Relaxed structures: Fd-3m MgAl2O4(100) on I41/amd Mg2NF(001)

1 cell of MgAl2O4(100) on 2 of Mg2NF(001), with [01-1] along [110]; the film is strained by +3.1% and +3.1% in the plane and −3.5% along its normal. The learned potential PET-MAD placed the film on the substrate, for up to three pairs of terminations. DFT then relaxed up to 6 Å on each side of the interface, with the rest of the substrate held and the rest of the film rigid, and the same atoms of each slab alone.

The interface (18 Al, 16 F, 41 Mg, 16 N and 36 O atoms), relaxed in r2SCAN+rVV10:
127
Lattice="4.1561 4.1561 0 -4.1561 4.1561 0 0 0 51.2" pbc="T T F"
Mg 2.074 2.078 6.626
Mg 2.074 6.234 6.626
F -0.002 2.078 6.688
F -0.002 6.234 6.688
N -2.082 4.156 6.957
N 2.074 4.156 6.957
Mg -0.003 4.154 7.215
Mg 4.153 4.154 7.215
Mg -2.08 4.155 9.053
Mg 2.076 4.155 9.053
N -0.002 4.156 9.43
N 4.155 4.156 9.43
F 2.077 2.076 9.486
F 2.077 6.233 9.486
Mg -0.002 2.077 9.819
Mg -0.002 6.234 9.819
Mg 0 0 11.561
Mg 0 4.156 11.561
N 0 2.078 11.93
F -2.078 4.156 11.93
F 2.078 4.156 11.93
N 0 6.234 11.93
Mg -2.078 2.078 12.298
Mg 2.078 2.078 12.298
Mg 0 2.078 14.057
Mg 0 6.234 14.057
F 0 0 14.426
N -2.078 2.078 14.426
N 2.078 2.078 14.426
F 0 4.156 14.426
Mg -2.078 4.156 14.795
Mg 2.078 4.156 14.795
Mg -2.078 2.078 16.554
Mg 2.078 2.078 16.554
F 0 2.078 16.923
N -2.078 4.156 16.923
N 2.078 4.156 16.923
F 0 6.234 16.923
Mg 0 0 17.291
Mg 0 4.156 17.291
Mg -2.078 4.156 19.051
Mg 2.078 4.156 19.051
N 0 0 19.419
F -2.078 2.078 19.419
F 2.078 2.078 19.419
N 0 4.156 19.419
Mg 0 2.078 19.788
Mg 0 6.234 19.788
Mg 0.01 4.156 21.559
Mg 4.151 4.156 21.567
N 0.023 2.08 21.907
F -2.077 4.159 21.856
N -0.016 6.231 21.912
F 2.081 4.149 22.015
Mg -2.076 2.109 22.247
Mg -2.074 6.205 22.279
Mg -0.028 2.084 24.02
Mg 0.025 6.232 24.037
F 4.14 4.155 24.246
N -2.071 2.104 24.335
F 0.004 4.158 24.29
N -2.076 6.208 24.52
Mg 2.063 4.256 24.663
Mg -2.11 4.047 24.881
Al 2.037 2.164 26.453
O 2.058 3.892 26.543
O -2.331 4.586 26.738
Mg 2.808 5.083 27.75
Al -2.077 4.335 28.523
O -1.911 6.324 28.467
O -0.202 4.554 28.645
O -2.282 2.371 28.665
O -4.097 4.15 28.727
Al -0.066 6.357 28.834
Mg 0.993 3.315 29.537
O -2.247 4.209 30.483
Al -0.007 0.203 30.588
O -0.148 2.139 30.633
Al -2.08 2.286 30.589
O 2.191 4.485 30.632
O 0.126 6.57 30.62
Mg -1.076 5.352 31.56
O -0.147 0.327 32.464
O -1.952 2.14 32.464
Al -0.011 2.272 32.529
Al 2.067 4.351 32.528
O 1.931 2.405 32.593
O 0.127 4.219 32.593
Mg -3.128 3.311 33.5
O 0.122 2.409 34.409
O 1.936 4.214 34.409
Al 2.067 2.272 34.474
Al -0.01 4.35 34.474
O -1.956 4.487 34.537
O -0.143 6.292 34.538
Mg -1.05 1.233 35.448
Al -2.089 4.351 36.419
O -0.147 4.483 36.354
O -1.952 6.297 36.354
Al -0.01 6.428 36.419
O -2.225 2.405 36.483
O -4.029 4.219 36.483
Mg 1.028 3.311 37.39
O -2.22 4.214 38.299
O 0.122 6.565 38.3
Al -0.01 0.194 38.364
O -0.143 2.136 38.428
Al -2.089 2.272 38.364
O 2.2 4.487 38.428
Mg -1.01 5.346 39.325
O -0.151 0.319 40.232
O -1.959 2.139 40.261
Al 0.008 2.263 40.291
O 2.008 2.455 40.282
Al 2.071 4.385 40.333
O 0.149 4.195 40.422
Mg 0.905 7.367 41.29
O 0.262 2.324 42.106
Al 2.166 2.26 42.075
O 1.988 4.185 42.338
O -2.086 4.524 42.259
Al -0.007 4.228 42.38
O -0.202 6.124 42.4
Mg -0.765 1.392 43.51
Al -2.306 4.112 43.988
O -0.774 3.39 44.094
O 0.387 0.387 44.61

The strained slab of Fd-3m MgAl2O4(100) alone (18 Al, 9 Mg and 36 O atoms), relaxed in r2SCAN+rVV10:
63
Lattice="4.1561 4.1561 0 -4.1561 4.1561 0 0 0 32" pbc="T T F"
O 2.291 3.921 6.825
Al 1.866 2.459 7.444
O -2.995 5.076 7.356
Mg -0.865 0.93 7.91
O -0.305 4.541 9.042
O -2.242 2.345 9.115
Al -2.198 4.335 9.063
O 2.252 2.263 9.182
O 0.05 8.232 9.338
Al -0.01 6.328 9.37
Mg 0.941 3.431 10.145
O -2.235 4.186 11.022
Al -2.043 2.264 11.112
Al -0.01 0.173 11.153
O -0.131 2.139 11.183
O 2.205 4.485 11.213
O 0.179 6.489 11.162
Mg -1.082 5.345 12.12
O -0.135 0.323 13.02
O -1.94 2.137 13.02
Al 0.001 2.268 13.085
O 1.943 2.401 13.149
O 0.139 4.215 13.149
Al 2.079 4.347 13.085
Mg -3.116 3.308 14.056
Al 2.079 2.268 15.03
O 0.134 2.405 14.966
O 1.948 4.21 14.966
Al 0.001 4.347 15.03
O -1.944 4.483 15.094
O -0.131 6.288 15.094
Mg -1.038 1.229 16.004
O -0.135 4.479 16.91
O -1.94 6.293 16.911
O -2.213 2.401 17.039
O -4.017 4.215 17.04
Al -2.077 4.347 16.975
Al 0.001 6.425 16.975
Mg 1.04 3.308 17.947
Al 0.001 0.191 18.92
Al -2.077 2.268 18.92
O -2.208 4.21 18.856
O 0.134 6.561 18.856
O -0.131 2.132 18.984
O 2.212 4.483 18.984
Mg -0.998 5.342 19.881
O -0.139 0.316 20.789
O -1.948 2.135 20.818
Al 0.02 2.259 20.847
O 2.02 2.451 20.838
Al 2.082 4.381 20.889
O 0.161 4.192 20.978
Mg 0.917 7.363 21.847
Al 2.178 2.256 22.632
O 0.273 2.32 22.662
O -2.074 4.52 22.816
Al 0.005 4.224 22.936
O 2 4.181 22.894
O -0.19 6.12 22.957
Mg -0.753 1.388 24.066
Al -2.294 4.109 24.544
O -0.762 3.387 24.65
O -3.757 4.539 25.166
